Relaxed point defects in MnFe3Al2 (Cmmm)

Each is one defect in a periodic cell, named by the atoms that it adds and removes. Nearby atoms may have rearranged, and its site needn't be the most stable one. Unless it was free, the lattice is the bulk crystal's, which may come from another functional.

One Fe vacancy (Al24Fe35Mn12, net moment 121.1 μB), relaxed in r2SCAN:
71
Lattice="-10.3532 0 0 5.1766 5.8026 7.5923 -5.1766 5.8026 -7.5923" pbc="T T T"
Fe -13.791 5.8 -5.694
Fe -10.353 5.805 -5.694
Fe -6.916 5.8 -5.694
Al -6.842 7.693 -3.869
Al -3.511 7.693 -3.869
Al -6.917 3.907 -3.804
Al -3.436 3.907 -3.804
Al -10.353 3.951 -3.783
Mn -12.095 5.82 -3.807
Mn -8.611 5.82 -3.807
Mn -5.177 5.763 -3.802
Al -10.353 7.676 -3.796
Fe -5.177 7.741 -1.95
Fe -6.923 1.936 -1.888
Fe -3.43 1.936 -1.888
Fe -5.177 3.839 -1.902
Fe -8.637 3.871 -1.891
Fe -1.717 3.871 -1.891
Fe -10.353 5.822 -1.903
Fe -6.891 5.796 -1.914
Fe -3.462 5.796 -1.914
Fe -8.607 7.738 -1.908
Fe -1.746 7.738 -1.908
Fe -10.353 9.642 -1.894
Fe -6.893 9.674 -1.905
Fe -3.46 9.674 -1.905
Fe -10.353 1.939 -1.846
Mn -6.919 0.017 0.01
Mn -3.435 0.017 0.01
Al -5.177 1.873 0
Al -6.905 3.91 0.004
Al -3.448 3.91 0.004
Al -10.353 3.98 -0.017
Mn -8.604 5.811 0.003
Mn -5.177 5.787 -0.022
Mn -1.749 5.811 0.003
Al -6.87 7.679 -0.02
Al -3.483 7.679 -0.02
Al 0 7.67 0.003
Al -8.613 9.71 0.008
Al -1.741 9.71 0.008
Al -5.177 9.754 -0.013
Mn 0 11.565 0.006
Al -8.688 1.89 0.073
Al -1.665 1.89 0.073
Fe -6.902 1.944 1.898
Fe -3.452 1.944 1.898
Fe -8.63 3.886 1.898
Fe -5.177 3.869 1.898
Fe -1.723 3.886 1.898
Fe -6.865 5.825 1.898
Fe -3.488 5.825 1.898
Fe 0 5.775 1.898
Fe -8.605 7.73 1.898
Fe -5.177 7.734 1.898
Fe -1.749 7.73 1.898
Fe -6.865 9.645 1.898
Fe -3.489 9.645 1.898
Fe 0 9.667 1.898
Al -6.905 3.91 3.792
Al -3.448 3.91 3.792
Al 0 3.98 3.813
Mn -5.177 5.787 3.818
Mn -1.749 5.811 3.793
Mn 1.749 5.811 3.793
Al -6.87 7.679 3.816
Al -3.483 7.679 3.816
Al 0 7.67 3.793
Fe -3.462 5.796 5.71
Fe 0 5.822 5.7
Fe 3.462 5.796 5.71
